Relaxed point defects in KLiZnO2 (C2/m)

Each is one defect in a periodic cell, named by the atoms that it adds and removes. Nearby atoms may have rearranged, and its site needn't be the most stable one. Unless it was free, the lattice is the bulk crystal's, which may come from another functional.

One Zn vacancy (K16Li16O32Zn15, net moment 1.9 μB), relaxed in r2SCAN:
79
Lattice="4.1014 -6.6615 -7.0951 -4.1014 -6.6615 7.0951 -18.96 0 14.1967" pbc="T T T"
Zn 2.294 -6.662 -4.563
O 0.462 -6.662 -4.162
Li 0.262 -8.227 -3.105
Li 0.262 -5.096 -3.105
K -1.138 -6.662 -0.983
K -1.233 -9.989 -0.924
K -1.233 -3.334 -0.924
K -4.228 -8.333 0.886
K -4.228 -4.99 0.886
O -1.203 -8.33 1.379
O -6.602 -6.662 1.377
O -1.203 -4.993 1.379
O -1.218 -11.674 1.456
O -1.218 -1.649 1.456
Zn -1.788 -9.987 2.245
Zn -1.79 -6.662 2.213
Zn -1.788 -3.336 2.245
O -3.521 -9.988 3.134
O -3.538 -6.662 3.093
O -3.521 -3.335 3.134
Li -5.459 -10.021 3.18
Li -5.505 -6.662 3.157
Li -5.459 -3.302 3.18
Li -4.004 -8.312 3.928
Li -9.362 -6.662 3.921
Li -4.004 -5.011 3.928
O -5.941 -11.673 3.988
O -5.94 -8.33 3.979
O -5.94 -4.993 3.979
O -5.941 -1.65 3.988
Zn -7.697 -8.32 4.837
Zn -7.697 -5.003 4.837
Zn -7.697 -11.656 4.855
Zn -7.697 -1.667 4.855
O -8.264 -9.984 5.709
O -8.276 -6.662 5.704
O -8.264 -3.339 5.709
K -10.672 -8.329 6.192
K -10.672 -4.994 6.192
K -5.361 -6.662 6.252
K -8.23 -8.325 8.027
K -8.23 -4.998 8.027
K -13.67 -6.662 8.069
O -10.67 -9.993 8.473
O -10.743 -6.662 8.461
O -10.67 -3.33 8.473
Zn -11.254 -11.646 9.342
Zn -11.241 -8.336 9.349
Zn -11.241 -4.987 9.349
Zn -11.254 -1.677 9.342
Li -14.969 -11.669 10.238
O -13.015 -11.657 10.203
Li -14.951 -8.356 10.248
O -12.998 -8.355 10.214
Li -9.606 -6.662 10.212
Li -14.951 -4.967 10.248
O -12.998 -4.968 10.214
Li -14.969 -1.654 10.238
O -13.015 -1.666 10.203
O -15.3 -6.662 10.988
Li -13.408 -6.662 11.011
O -15.432 -10.022 11.106
Li -13.458 -10.006 11.066
O -15.432 -3.301 11.106
Li -13.458 -3.317 11.066
Zn -17.186 -10.044 11.952
Zn -17.186 -3.279 11.952
O -17.773 -11.7 12.816
O -12.381 -6.662 12.801
O -17.773 -1.623 12.816
O -17.847 -8.541 12.913
O -17.847 -4.782 12.913
K -14.976 -8.239 13.192
K -14.976 -5.084 13.192
K -17.701 -6.662 15.015
K -17.75 -10.021 15.16
K -17.75 -3.302 15.16
O -19.527 -6.662 18.168
Zn -21.272 -6.662 19.016
